Relaxed surfaces of CaAl2S4 (I422)

Miller indices refer to the conventional cell with roughly a = 7.1 Å, c = 6.0 Å. A slab's termination, or an adsorbate's site, needn't be the most stable one. Unless it was free, the lattice is the bulk crystal's, which may come from another functional.

A (100) slab (8 Al, 4 Ca and 16 S atoms), relaxed in r2SCAN:
28
Lattice="5.8852 0 0 0 7.2379 0 0 0 28.2967" pbc="T T F"
S 4.486 2.273 7.464
S 1.399 4.965 7.464
Al 2.943 3.619 8.449
Al 0 3.619 8.593
Ca 0 0 8.928
S 1.519 2.39 9.75
S 4.366 4.848 9.75
S 4.428 1.215 11.168
S 1.457 6.023 11.168
Ca 2.943 3.619 12.194
Al 0 0 12.404
Al 2.943 0 12.364
S 1.485 1.242 13.547
S 4.4 5.996 13.547
S 4.427 2.377 14.75
S 1.458 4.861 14.75
Al 0 3.619 15.933
Al 2.943 3.619 15.892
Ca 0 0 16.103
S 1.486 2.404 17.128
S 4.4 4.834 17.128
S 4.462 1.229 18.547
S 1.424 6.009 18.547
Ca 2.943 3.619 19.369
Al 2.943 0 19.704
Al 0 0 19.847
S 1.544 1.346 20.832
S 4.341 5.892 20.832
